Relaxed structures: MoSeS on Cu2WS4

In the stack, the two sheets are strained by up to about 3% to share a cell.

The stack (Cu10Mo15S35Se15W5), relaxed in r2SCAN+rVV10:
80
Lattice="11.874 0 0 0.221 11.8719 0 0 0 23.0559" pbc="T T F"
S 1.724 0.567 6.98
S 5.446 1.807 6.978
S 8.892 2.94 6.982
S 0.739 4.181 6.979
S 4.185 5.319 6.979
S 7.91 6.556 6.98
S 11.355 7.693 6.979
S 3.205 8.93 6.983
S 6.648 10.065 6.98
S 10.372 11.301 6.979
Cu 9.518 1.178 8.301
Cu 1.228 2.37 8.297
W 7.168 2.374 8.282
Cu 4.82 3.566 8.297
W 2.462 4.751 8.281
Cu 8.401 4.754 8.302
Cu 0.112 5.938 8.301
Cu 3.695 7.119 8.305
W 9.633 7.125 8.283
Cu 7.276 8.307 8.302
W 4.926 9.497 8.285
Cu 10.868 9.501 8.302
Cu 2.574 10.691 8.306
W 0.221 11.869 8.281
Cu 6.157 11.871 8.3
S 7.707 0.65 9.599
S 11.324 1.718 9.59
S 3.009 3.028 9.587
S 6.629 4.101 9.591
S 10.179 5.407 9.603
S 1.92 6.469 9.606
S 5.47 7.778 9.604
S 9.089 8.843 9.603
S 0.767 10.152 9.606
S 4.383 11.214 9.607
S 7.029 6.764 12.849
S 5.33 0.435 12.856
S 8.512 1.228 12.863
S 11.694 2.017 12.873
S 2.996 2.804 12.874
S 6.173 3.592 12.868
S 9.356 4.386 12.858
S 0.665 5.179 12.853
S 3.848 5.972 12.85
S 10.211 7.553 12.852
S 1.516 8.347 12.854
S 4.696 9.14 12.853
S 7.874 9.933 12.852
S 11.056 10.723 12.852
S 2.366 11.514 12.852
Mo 0.313 0.172 14.363
Mo 3.495 0.962 14.364
Mo 6.676 1.755 14.367
Mo 9.857 2.548 14.368
Mo 1.164 3.341 14.37
Mo 4.345 4.131 14.367
Mo 7.525 4.922 14.362
Mo 10.707 5.712 14.361
Mo 2.014 6.504 14.359
Mo 5.196 7.297 14.358
Mo 8.377 8.088 14.357
Mo 11.557 8.879 14.358
Mo 2.864 9.671 14.359
Mo 6.045 10.463 14.36
Mo 9.226 11.254 14.361
Se 5.326 0.432 16.038
Se 8.509 1.223 16.04
Se 11.69 2.014 16.042
Se 2.997 2.806 16.042
Se 6.178 3.599 16.04
Se 9.358 4.391 16.038
Se 0.665 5.185 16.038
Se 3.847 5.975 16.036
Se 7.028 6.765 16.035
Se 10.209 7.556 16.035
Se 1.516 8.347 16.035
Se 4.697 9.138 16.035
Se 7.878 9.929 16.035
Se 11.059 10.72 16.036
Se 2.367 11.511 16.037
